Relaxed structures from a DFT study of interstitial H near the interface of SiO2 on Si(001) under 1.5% biaxial tension

They can include metastable forms and reference structures, such as a clean host or a free molecule. Learned potentials proposed many of the starting structures, and made any amorphous part.

A periodic cell (H13O138Si266, charge -1), relaxed in HSE06:
417
Lattice="11.0519 11.0519 0 -11.0519 11.0519 0 0.5807 0.1501 29.684" pbc="T T T"
O -8.204 8.291 0.211
O 2.869 8.317 0.209
O -2.604 2.739 0.268
O -2.619 13.778 0.311
Si 1.72 7.209 0.64
Si 4.002 9.457 0.627
Si -1.743 9.249 0.746
Si -7.068 9.403 0.681
Si -9.753 12.331 0.701
Si 1.317 12.316 0.716
Si 7.339 12.644 0.72
Si -6.542 15.125 0.742
Si 4.457 15.301 0.684
Si 1.674 18.261 0.654
Si -1.759 20.306 0.726
Si -1.479 3.807 0.842
Si -3.458 7.501 0.8
Si -3.69 12.621 0.812
Si -3.465 18.548 0.783
Si -1.493 14.863 0.856
Si 2.906 5.484 1.854
Si 5.674 8.331 1.929
Si 2.875 16.59 1.903
Si -2.596 5.588 1.965
Si -5.374 8.313 1.969
Si 0.108 8.326 1.973
Si -8.206 11.052 1.971
Si 2.869 11.06 1.977
Si 5.753 13.865 2.021
Si -2.612 16.642 1.972
Si 0.076 19.388 1.977
Si -2.608 10.995 2.102
Si 8.409 11.019 2.051
Si -5.275 13.788 2.143
Si 0.055 2.64 2.159
Si 0.069 13.702 2.151
Si 4.308 6.866 3.247
Si 1.521 4.136 3.287
Si -6.753 6.878 3.291
Si -9.587 9.698 3.346
Si 1.481 9.702 3.343
Si -6.779 12.405 3.341
Si 4.293 12.457 3.291
Si 1.516 15.195 3.302
Si -3.975 4.216 3.366
Si -1.182 6.881 3.351
Si -4.093 9.705 3.397
Si 6.954 9.714 3.368
Si -3.962 15.268 3.403
Si -1.197 17.932 3.357
Si -1.253 12.341 3.492
Si 9.769 12.331 3.475
Si -8.156 8.282 4.628
Si 2.905 8.268 4.606
Si -2.649 19.342 4.646
Si -2.634 2.773 4.707
Si -5.4 5.538 4.699
Si 0.177 5.503 4.691
Si -2.637 8.278 4.655
Si -5.432 11.066 4.749
Si 5.622 11.094 4.71
Si -8.157 13.819 4.66
Si -2.616 13.825 4.728
Si 2.906 13.825 4.652
Si -5.405 16.601 4.698
Si 0.169 16.561 4.699
Si 0.151 11.01 4.784
Si 0.131 22.064 4.777
Si -1.223 4.13 6.031
Si -4.011 6.917 6.029
Si 1.549 6.904 6.008
Si -6.809 9.653 6.032
Si 4.249 9.664 5.999
Si -9.536 12.442 6.036
Si 1.532 12.445 6.035
Si 7.021 12.461 6.044
Si -6.779 15.201 6.02
Si -1.214 15.186 6.048
Si 4.275 15.2 6.023
Si -4.014 17.978 6.027
Si 1.543 17.957 6.017
Si -1.27 9.635 6.054
Si -4.026 12.459 6.053
Si -1.279 20.686 6.054
Si 0.139 2.754 7.392
Si -2.621 5.516 7.351
Si 2.907 5.532 7.379
Si -5.403 8.295 7.375
Si 0.138 8.26 7.358
Si 5.647 8.31 7.363
Si -8.172 11.049 7.371
Si 2.889 11.046 7.363
Si -2.639 11.055 7.38
Si 8.408 11.058 7.377
Si -5.4 13.837 7.378
Si 0.152 13.806 7.396
Si 5.651 13.833 7.378
Si -2.623 16.575 7.353
Si 2.908 16.583 7.381
Si 0.132 19.314 7.361
Si 1.526 4.138 8.716
Si -1.238 6.883 8.696
Si 4.285 6.922 8.726
Si -4.034 9.686 8.719
Si 1.499 9.665 8.697
Si 7.016 9.691 8.719
Si -6.786 12.444 8.688
Si -1.25 12.429 8.734
Si 4.267 12.442 8.688
Si 9.795 12.429 8.734
Si -4 15.207 8.711
Si 1.533 15.19 8.723
Si 7.05 15.204 8.71
Si -1.239 17.936 8.702
Si 4.286 17.965 8.735
Si 1.494 20.714 8.703
Si 0.137 5.507 10.046
Si -2.636 8.268 10.011
Si 8.414 8.272 10.011
Si -5.424 11.091 10.045
Si 5.627 11.094 10.047
Si 0.14 16.559 10.05
Si 5.684 5.536 10.058
Si 2.881 8.309 10.059
Si 0.135 11.033 10.063
Si -8.134 13.815 10.057
Si -2.636 13.824 10.075
Si 2.921 13.813 10.062
Si 8.41 13.823 10.077
Si 5.684 16.58 10.064
Si 2.881 19.356 10.062
Si 0.13 22.085 10.062
Si -1.239 4.15 11.409
Si 4.313 4.148 11.397
Si -3.988 6.911 11.402
Si 1.52 6.88 11.382
Si 7.064 6.915 11.402
Si -1.276 9.632 11.36
Si 9.774 9.633 11.363
Si -6.805 9.728 11.389
Si 4.245 9.733 11.39
Si -9.51 12.416 11.38
Si 1.542 12.419 11.386
Si -4.066 12.469 11.408
Si 6.979 12.472 11.414
Si -1.235 15.202 11.414
Si 4.313 15.197 11.408
Si 1.522 17.928 11.39
Si 8.34 11.007 12.649
Si 0.169 2.743 12.688
Si 2.949 5.532 12.724
Si 0.08 8.214 12.694
Si -5.402 8.338 12.662
Si 5.651 8.343 12.658
Si -2.707 11.005 12.651
Si 0.173 13.798 12.701
Si 2.951 16.581 12.739
Si 0.082 19.266 12.695
Si -2.611 5.532 12.778
Si -8.162 11.081 12.805
Si 2.889 11.085 12.811
Si -5.399 13.868 12.832
Si 5.647 13.867 12.848
Si -2.607 16.587 12.778
Si -1.3 12.383 13.888
Si 9.749 12.384 13.88
Si 1.577 4.115 14.028
Si 4.328 6.993 14.024
Si 1.456 9.58 13.984
Si 4.33 18.044 14.039
Si 1.458 20.63 13.987
Si -4.066 9.665 14.065
Si 6.981 9.673 14.064
Si 1.58 15.17 14.053
Si -1.244 6.887 14.165
Si -6.783 12.485 14.206
Si 4.26 12.489 14.227
Si -3.98 15.27 14.181
Si 7.072 15.271 14.189
Si -1.243 17.945 14.167
Si -0.017 10.916 15.209
Si 11.039 10.926 15.199
Si -2.532 13.76 15.337
Si 8.525 13.76 15.334
Si 0.223 5.451 15.396
Si -2.689 8.31 15.445
Si 2.859 8.284 15.355
Si 8.366 8.326 15.438
Si 0.222 16.515 15.411
Si 2.858 19.338 15.369
Si 3.086 3.039 15.54
Si -5.23 5.841 15.48
Si 5.827 5.85 15.46
Si -5.377 11.063 15.478
Si 5.672 11.065 15.488
Si 3.073 14.084 15.585
O 1.053 0.907 15.893
O 1.038 11.936 15.937
Si -0.772 3.682 16.578
Si -0.779 14.74 16.577
Si 4.257 4.711 16.657
Si 1.806 6.638 16.694
Si -6.949 9.759 16.691
Si 4.097 9.752 16.687
Si -1.543 9.897 16.685
Si 9.512 9.914 16.681
Si -3.664 12.213 16.703
Si 7.387 12.225 16.706
Si 4.252 15.762 16.693
Si 1.802 17.702 16.723
Si 0.856 2.046 17.027
O 2.365 2.65 17.008
Si -4.047 7.232 17.049
Si 7.001 7.243 17.026
Si 0.823 13.092 17.049
O 2.337 13.689 17.046
O 3.037 5.68 17.215
O -2.586 11.069 17.206
O 8.466 11.081 17.204
O 3.033 16.739 17.24
H -7.852 10.692 17.421
H 3.188 10.683 17.412
H -1.191 4.076 17.938
O -5.975 15.091 17.893
H -1.185 15.128 17.942
O 5.081 15.119 17.94
O 1.021 7.276 17.972
O -0.931 9.1 17.981
O -4.203 13.095 17.966
O 6.855 13.126 17.959
O 1.027 18.349 18.004
O -0.929 20.166 17.972
Si -5.556 8.668 18.179
Si 5.482 8.661 18.178
O 0.418 1.265 18.363
O 0.32 12.334 18.383
Si -4.655 14.509 18.616
O -3.418 15.573 18.579
O -3.42 4.539 18.658
O -1.399 6.555 18.728
Si -0.32 7.781 18.714
Si 6.401 14.518 18.651
O -1.402 17.615 18.695
Si -0.333 18.851 18.723
Si -2.97 6.1 18.911
Si -2.97 17.134 18.852
O -4.935 9.953 19.012
O 6.087 9.952 19.006
O 4.892 7.634 19.318
O -6.151 7.653 19.329
Si 0.106 1.234 19.943
Si 0.085 12.295 19.977
O -5.11 14.214 20.121
O 5.954 14.184 20.147
O 0.121 8.26 20.192
O 9.553 12.201 20.193
O 0.058 19.34 20.211
O -1.505 12.245 20.343
O -3.252 17.359 20.434
O 0.752 2.581 20.54
O -3.231 6.366 20.5
Si -5.243 10.546 20.497
Si 5.82 10.523 20.511
O -10.308 10.906 20.529
O 0.719 10.899 20.525
O -6.203 11.841 20.525
O 0.783 13.627 20.537
O 4.853 11.816 20.58
O -7.694 13.967 20.759
O 3.386 13.953 20.819
Si -6.357 7.806 20.937
Si 4.709 7.772 20.932
Si -6.21 13.399 20.978
Si 4.871 13.374 21.029
O -3.829 11.014 21.105
O 7.248 10.992 21.062
O 1.783 16.031 21.137
O 1.765 4.973 21.189
Si 0.052 9.558 21.157
Si 0.05 20.641 21.187
O 3.188 7.324 21.264
O 5.076 9.312 21.31
O -6.003 9.354 21.309
O 3.174 18.405 21.253
Si 1.912 3.345 21.366
O -1.518 9.863 21.425
Si -2.281 11.287 21.413
Si 8.779 11.361 21.366
Si 1.93 14.41 21.363
O 9.563 9.952 21.521
O 5.68 6.791 21.758
O -5.376 6.859 21.791
Si -3.9 17.199 21.917
Si -3.914 6.198 21.97
Si 2.465 6.13 22.091
Si 2.447 17.195 22.057
O -4.009 4.65 22.433
O -3.995 15.646 22.396
O 0.8 9.239 22.54
O -5.724 13.594 22.507
O 5.386 13.586 22.544
O 0.833 20.286 22.542
O 8.865 12.277 22.666
O 1.71 2.853 22.881
O 3.605 5.345 22.92
O -2.169 11.983 22.852
O 1.67 13.966 22.887
O 3.602 16.417 22.878
O -3.063 18.012 23.01
O 1.42 6.773 23.135
O -3.136 7.021 23.129
O 1.385 17.805 23.1
Si -4.747 14.571 23.356
Si 6.339 14.586 23.397
H 2.128 3.303 23.621
H 2.092 14.437 23.61
Si 0.722 8.117 23.7
Si 0.698 19.152 23.689
O -0.808 7.771 24.014
O -0.825 18.852 24.021
Si 8.407 12.414 24.217
O -3.735 13.611 24.174
O 7.386 13.706 24.235
Si -2.825 12.28 24.287
H 5.85 10.159 24.35
O -5.618 15.396 24.438
O 5.396 15.404 24.438
Si 4.031 16.248 24.413
Si -2.334 18.432 24.402
Si 4.044 5.159 24.453
Si -2.265 7.304 24.466
O -3.694 10.967 24.735
O 7.88 11.061 24.798
O 1.413 8.671 25.03
O 9.751 12.866 25.006
O 2.784 15.413 25.049
O 1.447 19.653 25.02
O 2.854 4.244 25.08
O 7.98 8.582 25.132
O 4.228 17.699 25.082
O 4.164 6.558 25.197
O -2.146 5.922 25.316
O -1.594 12.591 25.288
O -2.189 17.049 25.288
O -2.894 8.506 25.374
Si 6.83 9.798 25.405
O -5.42 8.913 25.481
H -8.167 10.637 25.472
H 3.015 10.53 25.64
Si -3.987 9.67 25.678
O 0.776 13.859 25.891
O 0.903 2.778 26.018
O 5.684 8.607 25.977
Si -8.822 9.493 26.115
Si -6.347 7.754 26.164
Si 2.23 9.429 26.208
Si -0.622 2.336 26.339
Si 2.051 14.753 26.331
Si 2.175 3.657 26.417
Si 4.603 7.577 26.401
Si -0.712 13.386 26.379
O -7.662 8.509 26.748
O -1.511 14.777 26.714
Si -1.939 16.365 26.724
O -1.443 3.685 26.787
Si -1.885 5.249 26.768
O 3.217 8.321 26.883
O 6.862 10.526 26.944
O -7.782 13.765 27.125
O 3.16 13.842 27.056
O 1.151 10.093 27.247
O -3.975 10.281 27.189
O -5.437 15.037 27.239
O 5.42 15.288 27.181
O 1.191 21.125 27.228
O -5.49 6.917 27.276
O 1.609 15.963 27.29
O 1.74 4.888 27.36
O 10.537 12.184 27.446
O -0.664 6.093 27.465
O -5.642 12.377 27.523
O -3.319 16.528 27.548
O -0.733 17.185 27.476
O -3.283 5.404 27.576
O 5.213 6.587 27.56
O -0.457 12.273 27.557
O 5.335 12.6 27.587
Si -6.326 13.814 27.804
Si 4.6 14.005 27.767
Si 6.181 16.571 27.837
Si -4.877 16.406 27.927
Si 6.201 11.33 28.128
Si 0.19 10.931 28.243
Si 11.239 10.912 28.189
Si -4.777 11.21 28.245
Si 0.64 5.596 28.301
Si 0.568 16.667 28.292
O 10.158 9.882 28.846
O -0.931 9.917 28.865
O 5.217 10.363 29.017
O 1.403 17.832 29.049
H -3.185 18.442 29.042
O 1.416 6.798 29.053
H -3.176 7.416 29.054
O -5.794 10.248 29.058
O 7.315 12.004 29.12
O -3.731 11.976 29.21
O 0.078 4.493 29.337
O 4.367 14.382 29.327
O 0.025 15.549 29.32
H 2.471 2.375 29.441
H 2.469 13.358 29.395
O -6.518 14.128 29.385
O 5.923 16.498 29.446
O -10.057 11.436 29.491
O -4.975 16.246 29.547
O 0.996 11.377 29.572
